Relaxed crystal structures

CaCu2Se2 (P-3m1), relaxed in r2SCAN:
{"group": "P-3m1", "cell": {"a": 4.077, "c": 6.778}, "sites": [["Ca", "1a", 0, 0, 0], ["Cu", "2d", "1/3", "2/3", 0.3768], ["Se", "2d", "1/3", "2/3", 0.7431]]}

Cu2MgSe2 (P-3m1), relaxed in r2SCAN:
{"group": "P-3m1", "cell": {"a": 3.936, "c": 6.624}, "sites": [["Mg", "1a", 0, 0, 0], ["Cu", "2d", "1/3", "2/3", 0.4034], ["Se", "2d", "1/3", "2/3", 0.7691]]}

SrCu2S2 (P-3m1), relaxed in r2SCAN:
{"group": "P-3m1", "cell": {"a": 3.977, "c": 6.763}, "sites": [["Sr", "1a", 0, 0, 0], ["Cu", "2d", "1/3", "2/3", 0.3743], ["S", "2d", "1/3", "2/3", 0.7269]]}

SrAg2S2 (P-3m1), relaxed in r2SCAN:
{"group": "P-3m1", "cell": {"a": 4.282, "c": 7.021}, "sites": [["Sr", "1a", 0, 0, 0], ["Ag", "2d", "1/3", "2/3", 0.379], ["S", "2d", "1/3", "2/3", 0.7604]]}

SrCu2Se2 (P-3m1), relaxed in r2SCAN:
{"group": "P-3m1", "cell": {"a": 4.16, "c": 7.017}, "sites": [["Sr", "1a", 0, 0, 0], ["Cu", "2d", "1/3", "2/3", 0.3709], ["Se", "2d", "1/3", "2/3", 0.7282]]}
